Relaxed surfaces of Cs3Bi2Ta3O12 (P21/m)

Miller indices refer to the conventional cell with roughly a = 13.1 Å, b = 7.5 Å, c = 8.8 Å, beta = 106.8°. A slab's termination, or an adsorbate's site, needn't be the most stable one. Unless it was free, the lattice is the bulk crystal's, which may come from another functional.

A (001) slab (8 Bi, 12 Cs, 48 O and 12 Ta atoms), relaxed in r2SCAN+rVV10 with the first 22 atoms held:
80
Lattice="7.4659 0 0 0 12.9742 0 0 0 31.7793" pbc="T T F"
Cs 5.599 6.722 13.411
Cs 1.866 0.438 13.488
O 0.319 3.571 13.73
O 3.414 3.571 13.73
O 1.866 6.294 13.735
O 4.044 10.124 13.736
O 7.154 10.124 13.736
O 5.599 12.846 13.723
Bi 1.866 4.488 14.701
Bi 5.599 11.051 14.689
Cs 1.866 8.706 15.291
Cs 5.599 1.629 16.489
Bi 5.599 5.847 17.078
Bi 1.866 12.258 17.09
O 0.311 0.21 18.043
O 3.422 0.21 18.043
O 5.599 4.04 18.044
O 4.052 6.764 18.049
O 7.147 6.764 18.049
O 1.866 10.462 18.057
Cs 5.599 9.896 18.291
Cs 1.866 3.612 18.368
Cs 5.599 11.022 8.653
Bi 5.599 2.435 8.758
Bi 1.866 8.776 8.76
O 5.599 0.623 9.734
O 4.065 3.305 9.772
O 7.134 3.305 9.772
O 1.866 7.031 9.785
O 0.343 9.697 9.761
O 3.39 9.697 9.761
Cs 5.599 6.443 9.889
Cs 1.866 0.377 9.969
O 4.233 11.806 11.417
O 6.966 11.806 11.417
O 1.866 2.932 11.493
O 0.449 5.356 11.54
O 3.284 5.356 11.54
O 5.599 9.412 11.457
Ta 5.599 0.239 11.737
Ta 3.737 3.461 11.744
Ta 7.462 3.461 11.744
Ta 1.866 6.675 11.743
Ta 0.014 9.933 11.752
Ta 3.719 9.933 11.752
O 4.187 1.546 11.957
O 7.012 1.546 11.957
O 5.599 3.984 12.012
O 1.866 10.503 12.015
O 0.496 8.068 12.055
O 3.237 8.068 12.055
O 4.229 2.266 19.725
O 6.97 2.266 19.725
O 1.866 6.35 19.767
O 0.454 8.788 19.822
O 3.279 8.788 19.822
O 5.599 12.805 19.764
Ta 3.747 0.402 20.027
Ta 7.452 0.402 20.027
Ta 5.599 3.659 20.036
Ta 0.004 6.874 20.035
Ta 3.729 6.874 20.035
Ta 1.866 10.095 20.042
O 4.182 4.978 20.239
O 7.017 4.978 20.239
O 1.866 0.923 20.322
O 5.599 7.402 20.286
O 0.5 11.503 20.362
O 3.233 11.503 20.362
Cs 5.599 9.957 21.811
Cs 1.866 3.891 21.89
O 4.076 0.637 22.019
O 7.123 0.637 22.019
O 5.599 3.303 21.994
O 0.332 7.029 22.007
O 3.401 7.029 22.007
O 1.866 9.712 22.045
Bi 5.599 1.558 23.019
Bi 1.866 7.899 23.022
Cs 1.866 12.286 23.126
